Relaxed structures from a DFT study of these cases:
- N on O's site with added H near the interface of amorphous Al2O3 on amorphous InGaZnO4
- N on O's site near the interface of amorphous Al2O3 on amorphous InGaZnO4

They can include metastable forms and reference structures, such as a clean host or a free molecule. Learned potentials proposed many of the starting structures, and made any amorphous part.

A periodic cell (Al52Ga20HIn20NO157Zn20, charge +3, net moment 1 μB), relaxed in r2SCAN:
271
Lattice="11 0 0 0 11 0 0 0 25.6374" pbc="T T T"
O 7.476 9.403 0.152
O 0.38 10.073 0.275
In 2.482 3.898 0.441
Zn 3.412 0.598 0.691
In 9.402 9.381 0.829
Zn 6.408 10.784 0.805
O 5.938 7.15 0.895
In 3.599 7.492 1.041
O 5.734 3.116 1.119
Ga 5.618 5.103 1.074
O 3.808 5.39 1.136
O 1.461 7.825 1.138
O 9.152 4.264 1.26
In 0.131 6.198 1.276
O 3.467 9.847 1.547
O 10.92 1.21 1.641
Zn 10.749 3.108 1.555
O 2.93 2.21 1.653
Zn 1.579 9.67 1.865
O 0.952 4.471 2.23
O 8.571 7.574 2.161
O 5.902 0.261 2.566
Ga 5.983 2.139 2.621
N 9.757 7.213 2.634
O 8.947 10.39 2.619
O 6.44 5.267 2.833
Zn 8.18 4.213 2.972
O 4.366 7.647 2.997
In 6.542 7.396 3.074
Ga 10.438 0.335 3.18
O 7.704 2.256 3.201
Ga 2.931 2.054 3.471
O 0.536 9.755 3.507
In 4.354 9.82 3.499
O 1.243 6.786 3.674
O 4.709 2.606 3.874
O 2.96 0.32 4.045
Ga 1.464 4.901 3.966
Ga 10.886 7.989 4.019
In 7.515 10.689 4.137
O 6.204 9.108 4.259
O 1.736 3.021 4.439
Zn 3.068 7.12 4.378
O 9.329 4.134 4.544
Zn 5.209 5.022 4.485
O 3.288 5.196 4.639
O 10.223 1.245 4.734
Zn 8.405 2.323 5.026
O 7.703 6.903 5.144
Zn 1.799 10.139 5.052
O 3.251 8.836 5.197
Zn 10.965 3.047 5.54
O 6.435 3.906 5.499
Ga 5.46 2.337 5.584
H 6.77 6.902 5.56
O 6.738 1.024 5.665
O 0.795 4.948 5.791
O 10.678 8.15 5.785
O 8.63 10.154 5.87
O 5.352 6.528 6.045
In 8.296 5.022 6.086
In 2.66 4.06 6.408
O 3.922 2.252 6.563
In 4.726 8.373 6.708
O 1.016 10.67 6.746
O 9.323 2.518 6.838
Zn 0.29 6.502 6.773
In 8.766 8.25 6.759
In 9.985 0.447 6.878
Zn 2.445 1.032 7.163
O 1.22 2.631 7.188
O 4.572 10.432 7.157
O 9.422 6.284 7.416
Zn 5.635 5.424 7.647
O 1.734 7.488 7.584
In 6.621 10.863 7.576
O 6.897 8.691 7.693
O 7.394 4.526 7.92
Ga 0.949 9.125 7.854
O 3.982 4.437 7.97
O 8.486 0.376 8.415
O 6.052 1.865 8.484
Ga 4.374 2.682 8.538
O 10.197 8.947 8.475
In 8.039 2.608 8.56
O 4.293 8.269 8.816
O 3.306 1.126 8.983
In 0.315 3.086 9.005
Ga 3.983 10.178 8.97
Zn 8.552 5.576 9.114
O 2.104 9.717 9.227
O 10.99 1.017 9.269
Zn 2.453 7.408 9.378
O 5.942 6.112 9.47
O 9.483 3.841 9.627
In 6.305 8.195 9.718
O 5.693 10.381 9.814
Zn 1.686 0.399 10.04
O 1.801 3.953 10.058
Ga 10.067 7.952 10.085
O 8.347 7.165 10.221
In 9.414 0.22 10.405
O 4.575 3.368 10.379
O 0.529 6.914 10.353
Zn 6.036 1.264 10.495
Ga 4.758 5.235 10.548
O 7.929 1.748 10.609
O 3.258 6.401 10.783
Ga 2.925 2.989 11.24
O 9.81 9.386 11.27
O 2.116 1.393 11.591
In 1.252 5.388 11.639
In 9.12 3.027 11.751
O 3.38 9.339 11.834
Zn 7.524 6.404 11.993
Ga 4.209 7.52 12.027
O 5.896 8.475 11.972
O 5.182 1.233 12.212
O 5.426 5.936 12.177
O 10.957 3.71 12.254
Zn 4.97 10.338 12.342
O 10.088 1.038 12.352
O 8.086 4.663 12.443
O 2.862 4.21 12.573
Ga 0.861 1.246 12.916
Ga 9.795 8.965 13.073
O 8.291 7.82 13.24
Ga 2.251 9.114 13.288
O 0.515 8.276 13.407
Zn 4.338 4.876 13.534
O 3.195 7.346 13.524
Ga 5.954 2.007 13.653
O 7.83 2.199 13.701
O 0.615 5.61 13.665
Ga 6.668 8.48 13.797
O 1.452 10.755 13.826
O 5.876 3.799 14.036
Al 0.02 4.01 14.067
Al 7.703 4.117 14.081
O 6.224 10.233 14.057
O 0.725 2.376 14.328
O 9.494 10.039 14.536
Al 0.626 7.003 14.649
In 9.29 1.14 14.824
O 9.383 3.839 14.853
O 7.419 5.623 15.068
O 3.054 9.267 15.083
O 5.704 7.652 15.243
Al 3.595 7.545 15.329
O 5.313 1.479 15.352
O 4.094 5.725 15.368
O 10.169 7.282 15.582
Al 1.863 10.466 15.573
Al 6.155 10.959 15.667
O 3.018 3.406 15.753
O 1.935 6.805 15.771
Al 5.789 5.76 15.87
O 0.628 4.258 16.012
Al 8.619 6.535 16.05
Al 9.789 9.03 16
Al 1.348 2.517 16.052
Al 2.406 5.061 16.053
O 7.8 0.342 16.227
O 2.185 0.998 16.273
O 8.156 8.304 16.335
Al 4.567 2.8 16.359
O 0.415 9.704 16.36
O 10.476 1.902 16.53
Al 9.783 3.622 16.681
O 5.703 4.149 16.792
O 5.506 9.798 16.814
Al 6.491 8.272 16.94
O 8.043 2.85 17.237
O 8.919 5.197 17.208
O 3.933 7.702 17.276
O 6.637 6.439 17.395
Al 7.256 4.367 17.62
O 2.686 10.189 17.722
Al 7.867 1.193 17.776
O 2.467 5.224 17.822
Al 4.148 9.347 17.838
O 4.24 1.95 17.865
O 1.503 2.597 18.032
Al 2.586 1.061 18.105
Al 0.943 9.604 18.073
Al 2.7 6.893 18.292
O 10.297 3.56 18.52
Al 10.845 1.816 18.621
O 1.34 7.96 18.56
O 10.167 9.117 18.593
O 6.451 0.585 18.67
Al 1.166 4.306 18.672
O 6.744 8.548 18.726
O 0.823 0.231 18.834
O 9.272 0.855 18.783
O 0.143 5.742 19.08
Al 7.208 6.839 19.148
O 7.449 4.744 19.346
Al 9.447 5.068 19.269
Al 10.685 7.473 19.316
Al 5.036 1.541 19.404
O 8.939 6.847 19.353
O 4.544 9.383 19.633
Al 9.451 10.332 19.658
Al 6.366 10.016 19.78
O 3.324 0.903 19.858
O 3.499 6.748 19.877
O 2.011 4.202 20.295
O 0.428 1.962 20.447
O 5.859 2.857 20.407
O 5.966 6.436 20.366
O 7.966 10.186 20.529
Al 0.933 0.237 20.714
Al 6.105 4.671 20.733
Al 4.831 7.802 20.692
O 5.539 0.37 20.906
O 2.042 9.789 20.871
Al 3.719 10.497 20.934
O 9.684 4.751 21.049
Al 2.98 5.503 21.009
O 0.056 7.546 21.05
O 10.408 10.411 21.094
Al 1.356 3.02 21.442
O 6.171 8.788 21.506
Al 6.467 1.712 21.689
O 4.406 4.677 21.733
Al 0.105 5.809 21.801
Al 1.646 8.191 21.77
O 3.629 8.226 21.994
O 1.869 6.342 22.061
Al 7.615 9.538 22.122
O 8.164 2.165 22.162
Al 8.716 3.904 22.229
O 7.128 4.763 22.259
O 2.742 2.413 22.411
O 0.962 0.492 22.549
O 0.608 4.076 22.58
O 3.827 10.9 22.782
Al 4.13 3.357 22.892
Al 10.622 10.234 22.856
O 9.085 9.054 22.993
O 7.059 0.024 23.11
O 5.559 2.29 23.114
Al 2.443 0.883 23.291
O 10.272 6.069 23.341
O 0.777 8.886 23.309
Al 4.155 8.004 23.625
Al 8.356 1.213 23.711
Al 6.65 5.737 23.655
Al 5.332 10.827 23.717
Al 9.439 7.492 23.809
O 9.249 3.808 23.939
O 5.244 6.685 23.922
O 9.888 0.439 24.182
Al 10.994 4.321 24.187
O 7.746 7.055 24.173
O 5.36 9.165 24.309
O 4.027 3.431 24.654
O 2.853 8.097 24.763
O 2.068 0.79 24.967
Al 5.63 2.55 25.018
Al 1.083 8.48 25.044
O 7.508 1.996 25.073
O 6.637 4.617 25.061
Al 6.521 8.018 25.09
O 5.156 0.756 25.256
O 0.346 2.794 25.256
O 1.035 5.275 25.276
Al 0.328 0.949 25.449
O 10.28 7.801 25.356
Ga 8.223 3.68 25.46

A periodic cell (Al52Ga20HIn20NO157Zn20, charge +3, net moment 1 μB), relaxed in r2SCAN:
271
Lattice="11 0 0 0 11 0 0 0 25.6374" pbc="T T T"
O 7.5 9.428 0.203
O 0.358 10.05 0.291
In 2.468 3.901 0.451
Zn 3.399 0.594 0.684
O 5.769 7.081 0.708
Zn 6.444 10.837 0.817
In 9.412 9.324 0.923
O 5.721 3.111 1.126
Ga 5.603 5.165 1.053
In 3.617 7.475 1.05
O 1.46 7.81 1.142
O 9.136 4.289 1.234
O 3.772 5.349 1.249
In 0.089 6.204 1.287
Zn 10.719 3.107 1.543
O 10.902 1.207 1.645
O 3.472 9.849 1.562
O 2.921 2.201 1.662
Zn 1.583 9.66 1.849
O 0.897 4.474 2.251
O 8.522 7.593 2.327
O 5.95 0.222 2.618
Ga 6.009 2.112 2.606
N 9.753 7.254 2.689
O 8.952 10.394 2.675
O 6.42 5.279 2.839
Zn 8.175 4.244 2.945
O 4.409 7.677 3.034
Ga 10.45 0.347 3.194
O 7.717 2.3 3.176
Ga 2.924 2.054 3.473
O 0.573 9.788 3.517
In 4.354 9.831 3.507
O 1.29 6.802 3.684
In 6.336 7.209 3.833
O 4.736 2.604 3.881
Ga 1.463 4.912 3.958
Ga 10.968 8.026 4.036
O 2.998 0.343 4.082
Zn 5.093 4.68 4.242
In 7.527 10.626 4.192
O 1.746 3.026 4.448
H 8.842 6.827 4.449
Zn 3.104 7.115 4.434
O 9.305 4.161 4.537
O 3.285 5.181 4.63
O 6.106 9.177 4.571
O 10.245 1.271 4.745
Zn 8.435 2.309 4.984
O 8.083 6.877 5.055
Zn 1.828 10.165 5.076
O 3.245 8.847 5.219
Zn 10.969 3.075 5.546
O 6.367 3.935 5.543
Ga 5.485 2.307 5.636
O 6.808 1.046 5.67
O 0.792 4.955 5.781
O 5.431 6.613 5.841
O 10.731 8.156 5.81
O 8.693 10.152 5.895
In 8.295 4.947 6.147
In 2.656 4.067 6.412
O 3.92 2.262 6.565
In 4.878 8.46 6.615
O 9.314 2.567 6.829
Zn 0.29 6.486 6.798
O 1.028 10.688 6.762
In 10.02 0.494 6.884
In 8.851 8.278 6.855
O 4.639 10.497 7.125
Zn 2.437 1.061 7.189
O 1.21 2.652 7.206
O 9.423 6.27 7.443
Zn 5.64 5.469 7.483
O 1.724 7.472 7.601
In 6.673 10.885 7.603
O 6.964 8.711 7.705
O 4.014 4.474 7.932
Ga 0.976 9.125 7.856
O 7.373 4.524 7.951
O 8.536 0.404 8.421
O 6.073 1.884 8.476
Ga 4.399 2.715 8.535
O 10.23 8.951 8.513
In 8.057 2.616 8.585
O 4.335 8.301 8.719
Ga 4.016 10.199 8.911
O 3.333 1.15 8.982
In 0.334 3.099 9.049
Zn 8.534 5.582 9.139
O 2.148 9.732 9.206
O 0.03 1.026 9.291
Zn 2.534 7.41 9.329
O 5.93 6.15 9.358
O 9.488 3.847 9.641
In 6.31 8.205 9.709
O 5.723 10.394 9.778
Zn 1.737 0.395 10.061
O 1.834 3.979 10.057
Ga 10.083 7.944 10.123
O 8.349 7.174 10.236
In 9.451 0.226 10.422
O 4.593 3.4 10.36
O 0.535 6.906 10.373
Zn 6.05 1.254 10.502
Ga 4.791 5.271 10.48
O 7.942 1.738 10.62
O 3.294 6.43 10.755
Ga 2.953 3.013 11.245
O 9.824 9.389 11.29
O 2.136 1.418 11.599
In 1.263 5.401 11.653
In 9.13 3.02 11.771
O 3.372 9.353 11.843
Zn 7.54 6.412 12.011
Ga 4.222 7.538 12.016
O 5.894 8.505 11.965
O 5.461 5.952 12.121
O 5.178 1.249 12.209
O 10.974 3.708 12.251
O 10.107 1.043 12.362
O 8.106 4.668 12.445
Zn 4.946 10.357 12.378
O 2.878 4.239 12.572
Ga 0.882 1.254 12.928
Ga 9.8 8.972 13.094
O 8.288 7.835 13.244
Ga 2.247 9.107 13.297
O 0.514 8.273 13.426
Zn 4.366 4.915 13.508
O 3.216 7.336 13.513
Ga 5.95 2.021 13.656
O 7.829 2.197 13.7
O 0.605 5.612 13.674
Ga 6.664 8.492 13.799
O 1.458 10.756 13.834
O 5.884 3.816 14.016
Al 0.027 4.008 14.071
Al 7.711 4.122 14.081
O 6.209 10.243 14.06
O 0.755 2.391 14.331
O 9.492 10.041 14.554
Al 0.614 6.997 14.67
In 9.276 1.139 14.844
O 9.387 3.826 14.85
O 7.421 5.629 15.06
O 3.051 9.257 15.082
O 5.699 7.654 15.236
Al 3.603 7.538 15.329
O 5.307 1.488 15.352
O 4.101 5.72 15.364
O 10.16 7.279 15.604
Al 1.867 10.46 15.587
Al 6.14 10.963 15.674
O 3.017 3.404 15.768
O 1.941 6.798 15.767
Al 5.794 5.752 15.869
O 0.626 4.257 16.028
Al 9.784 9.03 16.022
Al 1.351 2.514 16.063
Al 2.413 5.059 16.06
Al 8.603 6.537 16.07
O 7.786 0.334 16.234
O 2.188 0.996 16.281
O 8.146 8.311 16.335
Al 4.559 2.794 16.377
O 0.415 9.7 16.366
O 10.476 1.895 16.524
Al 9.781 3.614 16.684
O 5.704 4.141 16.79
O 5.49 9.795 16.81
Al 6.483 8.274 16.942
O 8.038 2.828 17.235
O 8.904 5.179 17.204
O 3.933 7.694 17.28
O 6.642 6.44 17.384
Al 7.255 4.342 17.624
O 2.679 10.18 17.718
Al 7.853 1.176 17.79
O 2.471 5.22 17.83
Al 4.142 9.339 17.847
O 4.236 1.94 17.88
O 1.495 2.591 18.042
Al 2.579 1.052 18.12
Al 0.94 9.599 18.081
Al 2.697 6.889 18.302
O 10.281 3.544 18.524
Al 10.837 1.808 18.634
O 1.336 7.956 18.561
O 10.157 9.109 18.588
O 6.44 0.559 18.677
Al 1.144 4.31 18.656
O 6.738 8.542 18.723
O 0.817 0.227 18.84
O 9.266 0.84 18.785
O 0.111 5.744 19.01
Al 7.193 6.831 19.148
O 7.444 4.73 19.344
Al 9.434 5.061 19.272
Al 10.675 7.46 19.308
Al 5.03 1.513 19.42
O 8.923 6.841 19.362
O 4.534 9.366 19.634
Al 9.439 10.318 19.663
Al 6.354 9.994 19.796
O 3.32 0.875 19.87
O 3.473 6.749 19.898
O 1.941 4.224 20.302
O 5.942 6.415 20.346
O 5.876 2.826 20.397
O 0.408 1.951 20.462
O 7.957 10.179 20.538
Al 0.915 0.229 20.724
Al 6.085 4.648 20.725
Al 4.819 7.783 20.707
O 5.531 0.349 20.925
O 2.008 9.782 20.863
Al 2.96 5.489 21.014
O 0.064 7.512 21.041
Al 3.7 10.452 20.956
O 9.695 4.738 21.051
O 10.393 10.393 21.101
Al 1.328 3.021 21.45
O 6.171 8.769 21.488
Al 6.45 1.701 21.702
O 4.374 4.601 21.657
Al 0.105 5.801 21.832
Al 1.639 8.188 21.77
O 3.611 8.297 21.98
O 1.88 6.344 22.094
Al 7.601 9.523 22.127
O 8.151 2.144 22.175
Al 8.703 3.89 22.222
O 7.122 4.748 22.241
O 2.716 2.407 22.416
O 0.949 0.473 22.56
O 0.603 4.079 22.605
O 3.817 10.899 22.805
Al 4.108 3.354 22.891
Al 10.607 10.218 22.866
O 9.066 9.035 23.004
O 5.55 2.307 23.122
O 7.042 10.997 23.136
Al 2.428 0.878 23.3
O 0.758 8.867 23.317
O 10.239 6.066 23.355
Al 6.586 5.727 23.622
O 5.079 6.496 23.626
Al 4.134 7.923 23.6
Al 8.341 1.195 23.723
Al 5.316 10.763 23.732
Al 9.39 7.476 23.829
O 9.233 3.791 23.936
O 9.877 0.428 24.186
Al 10.972 4.304 24.206
O 7.672 7.057 24.175
O 5.374 9.079 24.28
O 3.994 3.412 24.661
O 2.85 8.075 24.763
O 2.045 0.771 24.977
Al 5.611 2.552 25.017
O 6.599 4.597 25.038
Al 1.08 8.455 25.044
O 7.496 1.978 25.094
Al 6.567 8.073 25.161
O 5.154 0.727 25.262
O 0.327 2.778 25.264
O 1.005 5.265 25.296
Ga 8.192 3.683 25.446
O 10.241 7.776 25.38
Al 0.302 0.93 25.451

A periodic cell (Al52Ga20HIn20NO157Zn20, charge +4), relaxed in r2SCAN:
271
Lattice="11 0 0 0 11 0 0 0 25.6374" pbc="T T T"
O 7.479 9.312 0.217
O 0.537 10.136 0.239
In 2.503 3.869 0.428
In 9.446 9.758 0.517
Zn 3.446 0.605 0.681
O 5.798 7.079 0.764
Zn 6.253 10.583 0.83
In 3.656 7.465 1.038
O 5.728 3.109 1.144
Ga 5.611 5.162 1.066
O 1.503 7.852 1.147
O 3.776 5.337 1.244
O 9.121 4.3 1.255
In 0.216 6.215 1.251
Zn 10.684 3.11 1.54
O 3.547 9.852 1.542
O 10.847 1.197 1.606
O 2.902 2.186 1.667
Zn 1.648 9.693 1.861
O 0.896 4.451 2.228
O 8.531 7.242 2.396
O 5.945 0.16 2.621
Ga 6.012 2.044 2.578
N 9.721 7.252 2.566
O 8.976 10.275 2.58
O 6.392 5.264 2.869
Zn 8.126 4.197 2.95
O 4.332 7.65 3.057
Ga 10.406 0.308 3.159
O 7.715 2.244 3.164
Ga 2.906 2.027 3.475
O 0.582 9.785 3.497
In 4.342 9.799 3.537
O 1.191 6.764 3.621
O 4.732 2.537 3.864
O 2.962 0.304 4.046
Ga 1.419 4.866 3.951
In 6.176 7.128 3.981
Ga 10.964 8.069 4.019
In 7.532 10.566 4.148
Zn 5.027 4.566 4.175
O 1.715 2.991 4.441
Zn 3.011 7.089 4.428
O 9.284 4.162 4.521
O 3.246 5.158 4.592
H 8.786 6.824 4.597
O 6.087 9.143 4.573
O 10.219 1.24 4.709
Zn 8.414 2.267 4.969
O 7.984 6.847 5.13
Zn 1.808 10.178 5.095
O 3.18 8.813 5.223
O 6.326 3.917 5.524
Ga 5.477 2.271 5.645
Zn 10.948 3.042 5.552
O 6.779 0.987 5.657
O 0.775 4.941 5.774
O 10.636 8.066 5.763
O 8.716 10.098 5.828
O 5.314 6.609 5.918
In 8.282 4.884 6.169
In 2.636 4.045 6.405
O 3.893 2.242 6.547
In 4.756 8.441 6.693
O 9.273 2.552 6.795
Zn 0.259 6.467 6.809
O 0.991 10.668 6.767
In 9.977 0.464 6.865
In 8.794 8.257 6.877
Zn 2.421 1.04 7.203
O 1.185 2.635 7.2
O 4.538 10.48 7.159
Zn 5.61 5.441 7.509
O 9.395 6.24 7.453
O 1.692 7.481 7.596
In 6.592 10.876 7.615
O 6.907 8.716 7.712
O 3.975 4.454 7.931
Ga 0.949 9.129 7.893
O 7.336 4.492 7.96
O 8.491 0.379 8.391
O 6.04 1.875 8.453
Ga 4.368 2.707 8.541
O 10.193 8.93 8.503
In 8.036 2.586 8.583
O 4.28 8.298 8.791
O 3.297 1.156 9
Ga 3.965 10.196 8.976
In 0.324 3.091 9.055
Zn 8.499 5.558 9.15
O 2.095 9.74 9.243
O 10.986 1.019 9.26
O 5.91 6.145 9.363
Zn 2.466 7.379 9.357
O 9.468 3.825 9.63
In 6.288 8.201 9.729
O 5.696 10.403 9.78
Zn 1.681 0.416 10.068
O 1.827 3.966 10.061
Ga 10.062 7.925 10.124
O 8.331 7.16 10.235
In 9.421 0.208 10.404
O 4.591 3.393 10.361
O 0.53 6.896 10.359
Zn 6.024 1.259 10.51
Ga 4.782 5.265 10.497
O 7.92 1.724 10.609
O 3.276 6.413 10.772
Ga 2.953 3.003 11.253
O 9.812 9.378 11.276
O 2.126 1.415 11.602
In 1.26 5.388 11.656
In 9.118 3.004 11.769
O 3.375 9.359 11.835
Zn 7.54 6.411 12.025
Ga 4.215 7.54 12.015
O 5.892 8.508 11.966
O 5.457 5.955 12.127
O 5.163 1.255 12.22
O 10.104 1.034 12.319
O 10.966 3.698 12.254
O 8.111 4.666 12.445
Zn 4.938 10.362 12.402
O 2.877 4.227 12.581
Ga 0.863 1.253 12.92
Ga 9.8 8.983 13.087
O 8.291 7.842 13.245
Ga 2.247 9.116 13.29
O 0.515 8.278 13.409
Zn 4.365 4.91 13.513
O 3.211 7.349 13.514
Ga 5.958 2.025 13.656
O 7.839 2.199 13.692
O 0.599 5.611 13.668
Ga 6.668 8.5 13.799
O 1.453 10.761 13.826
O 5.891 3.819 14.021
Al 0.018 4.007 14.073
Al 7.715 4.128 14.084
O 6.214 10.251 14.063
O 0.705 2.366 14.343
O 9.502 10.06 14.545
Al 0.62 7.004 14.655
In 9.291 1.161 14.858
O 9.384 3.825 14.862
O 7.43 5.637 15.064
O 3.055 9.272 15.079
O 5.709 7.665 15.241
Al 3.603 7.551 15.326
O 5.319 1.498 15.353
O 4.106 5.732 15.361
O 10.169 7.295 15.591
Al 1.866 10.473 15.574
Al 6.154 10.976 15.676
O 3.02 3.412 15.756
O 1.942 6.809 15.759
Al 5.8 5.768 15.869
O 0.63 4.262 16.017
Al 2.416 5.069 16.05
Al 9.794 9.043 16.008
Al 1.354 2.522 16.063
Al 8.617 6.551 16.064
O 7.8 0.353 16.238
O 2.192 1.004 16.279
O 8.159 8.324 16.339
Al 4.571 2.813 16.365
O 0.42 9.714 16.368
O 10.484 1.908 16.558
Al 9.792 3.632 16.694
O 5.714 4.158 16.79
O 5.507 9.809 16.818
Al 6.495 8.285 16.943
O 8.052 2.854 17.244
O 8.927 5.204 17.209
O 3.938 7.71 17.274
O 6.654 6.449 17.391
Al 7.267 4.372 17.62
O 2.69 10.199 17.732
Al 7.87 1.2 17.79
O 2.473 5.236 17.818
Al 4.152 9.354 17.842
O 4.25 1.959 17.869
O 1.511 2.602 18.043
Al 2.596 1.069 18.113
Al 0.951 9.615 18.081
Al 2.71 6.901 18.297
O 10.305 3.57 18.535
Al 10.849 1.822 18.622
O 1.355 7.974 18.578
O 10.175 9.124 18.599
O 6.457 0.583 18.681
Al 1.171 4.319 18.666
O 6.747 8.552 18.73
O 9.274 0.863 18.799
O 0.822 0.239 18.854
O 0.151 5.755 19.08
Al 7.217 6.846 19.149
O 7.464 4.746 19.347
Al 9.457 5.08 19.279
Al 10.694 7.482 19.322
Al 5.045 1.539 19.407
O 8.947 6.856 19.362
O 4.55 9.384 19.636
Al 9.454 10.335 19.661
Al 6.372 10.016 19.786
O 3.345 0.902 19.862
O 3.515 6.751 19.879
O 2.018 4.215 20.287
O 5.883 2.848 20.404
O 5.978 6.433 20.366
O 0.427 1.97 20.471
O 7.974 10.179 20.538
Al 0.917 0.253 20.734
Al 6.117 4.666 20.721
Al 4.845 7.8 20.693
O 5.554 0.362 20.926
O 2.031 9.824 20.898
Al 3.726 10.489 20.94
Al 3 5.501 21.006
O 9.701 4.773 21.069
O 0.067 7.557 21.06
O 10.4 10.412 21.11
Al 1.366 3.044 21.433
O 6.179 8.781 21.514
Al 6.484 1.712 21.683
O 4.417 4.651 21.716
Al 0.126 5.829 21.813
Al 1.668 8.198 21.762
O 3.629 8.271 21.974
O 1.895 6.354 22.056
Al 7.622 9.526 22.126
O 8.189 2.143 22.18
Al 8.733 3.888 22.22
O 7.14 4.729 22.244
O 2.747 2.407 22.388
O 0.913 0.501 22.617
O 0.633 4.095 22.583
O 3.826 10.898 22.794
Al 4.143 3.339 22.882
Al 10.63 10.188 22.854
O 9.09 9.04 23.02
O 7.082 -0.001 23.139
O 5.566 2.255 23.119
Al 2.445 0.891 23.272
O 0.802 8.877 23.311
O 10.336 6.095 23.388
Al 6.648 5.712 23.622
Al 4.171 8.015 23.599
Al 8.339 1.201 23.734
Al 5.342 10.839 23.713
O 5.255 6.682 23.77
O 9.266 3.841 23.931
Al 9.45 7.484 23.858
Al 0.01 4.364 24.179
O 7.764 7.002 24.191
O 9.833 0.35 24.318
O 5.38 9.167 24.315
O 4.044 3.429 24.648
O 2.885 8.086 24.762
O 2.14 0.91 24.962
Al 5.655 2.563 25.03
O 6.602 4.589 25.038
Al 1.134 8.5 25.04
O 7.524 2.023 25.075
Al 6.522 7.973 25.074
O 5.189 0.745 25.279
O 0.341 2.823 25.258
O 1.091 5.28 25.268
Al 0.413 1.006 25.45
Ga 8.222 3.714 25.435
O 10.282 7.91 25.391
